Relaxed surfaces of WPt10Au4 (C2/m)

Miller indices refer to the conventional cell with roughly a = 4.9 Å, b = 8.4 Å, c = 11.9 Å, beta = 97.9°. A slab's termination, or an adsorbate's site, needn't be the most stable one. Unless it was free, the lattice is the bulk crystal's, which may come from another functional.

A (001) slab (4 Au, 10 Pt and 1 W atoms), relaxed in r2SCAN:
15
Lattice="4.8773 0 0 -2.4336 4.2268 0 0 0 23.897" pbc="T T F"
Au 3.224 2.756 7.289
Au 0.78 4.169 7.289
Pt 0.781 1.35 7.472
Pt 4.078 1.367 9.75
Pt 1.636 2.83 9.752
Pt -0.85 4.216 9.75
W 0 0 11.949
Pt 2.451 1.403 11.949
Pt -0.007 2.824 11.949
Pt 3.294 0.01 14.147
Pt 0.807 1.396 14.145
Pt -1.634 2.859 14.147
Pt 1.663 2.877 16.425
Au 1.664 0.058 16.608
Au -0.78 1.471 16.608

A (001) slab with H added as an adsorbate (12 Au, 1 H, 30 Pt and 3 W atoms), relaxed in r2SCAN with the first 27 atoms held:
46
Lattice="-7.3109 4.2268 0 -0.0101 -8.4535 0 0 0 23.897" pbc="T T F"
Au -1.663 -5.698 6.039
Au -4.108 -4.284 6.039
Au -4.097 -1.471 6.039
Au -6.541 -0.058 6.039
Au -1.664 -0.058 6.039
Au -6.53 2.756 6.039
Pt -6.54 -2.877 6.222
Pt -1.663 -2.877 6.222
Pt -4.097 1.35 6.222
Pt -0.809 -7.086 8.5
Pt -3.251 -5.623 8.502
Pt -5.737 -4.237 8.5
Pt -0.86 -4.237 8.5
Pt -3.243 -2.859 8.5
Pt -5.685 -1.396 8.502
Pt -0.807 -1.396 8.502
Pt -3.294 -0.01 8.5
Pt -5.676 1.367 8.5
Pt -0.017 -5.63 10.699
W -2.444 -4.227 10.699
Pt -4.87 -2.824 10.699
Pt -2.451 -1.403 10.699
W -4.877 0 10.699
W 0 0 10.699
Pt -7.304 1.403 10.699
Pt -2.427 1.403 10.699
Pt -4.884 2.824 10.699
Pt -1.643 -5.592 12.905
Pt -4.026 -4.215 12.905
Pt -6.516 -2.835 12.918
Pt -1.638 -2.833 12.891
Pt -4.09 -1.367 12.911
Pt -6.455 0.001 12.911
Pt -1.581 0.015 12.9
Pt -4.072 1.393 12.898
Pt -6.509 2.865 12.9
Pt -3.231 -5.589 15.184
Pt -0.788 -1.363 15.182
Pt -5.668 -1.367 15.261
Au -0.807 -6.995 15.366
Au -5.659 -4.19 15.366
Au -0.788 -4.171 15.364
Au -3.221 -2.764 15.364
Au -3.214 0.053 15.362
Au -5.661 1.468 15.362
H -5.732 -1.478 16.804

A (001) slab with O2H added as an adsorbate (12 Au, 1 H, 2 O, 30 Pt and 3 W atoms), relaxed in r2SCAN with the first 27 atoms held:
48
Lattice="-7.3109 4.2268 0 -0.0101 -8.4535 0 0 0 23.897" pbc="T T F"
Au -1.663 -5.698 6.039
Au -4.108 -4.284 6.039
Au -4.097 -1.471 6.039
Au -6.541 -0.058 6.039
Au -1.664 -0.058 6.039
Au -6.53 2.756 6.039
Pt -6.54 -2.877 6.222
Pt -1.663 -2.877 6.222
Pt -4.097 1.35 6.222
Pt -0.809 -7.086 8.5
Pt -3.251 -5.623 8.502
Pt -5.737 -4.237 8.5
Pt -0.86 -4.237 8.5
Pt -3.243 -2.859 8.5
Pt -5.685 -1.396 8.502
Pt -0.807 -1.396 8.502
Pt -3.294 -0.01 8.5
Pt -5.676 1.367 8.5
Pt -0.017 -5.63 10.699
W -2.444 -4.227 10.699
Pt -4.87 -2.824 10.699
Pt -2.451 -1.403 10.699
W -4.877 0 10.699
W 0 0 10.699
Pt -7.304 1.403 10.699
Pt -2.427 1.403 10.699
Pt -4.884 2.824 10.699
Pt -1.641 -5.586 12.901
Pt -4.022 -4.21 12.9
Pt -6.513 -2.83 12.92
Pt -1.633 -2.827 12.884
Pt -4.093 -1.363 12.922
Pt -6.447 -0.002 12.923
Pt -1.58 0.017 12.892
Pt -4.067 1.399 12.896
Pt -6.509 2.869 12.889
Pt -3.213 -5.56 15.187
Pt -0.772 -1.334 15.178
Au -0.791 -6.965 15.34
Au -5.641 -4.159 15.34
Au -3.193 -2.743 15.346
Pt -5.638 -1.315 15.281
Au -5.648 1.515 15.34
Au -0.779 -4.137 15.354
Au -3.187 0.087 15.353
O -5.719 -1.482 17.265
O -4.858 -0.542 17.883
H -5.45 0.216 18.025
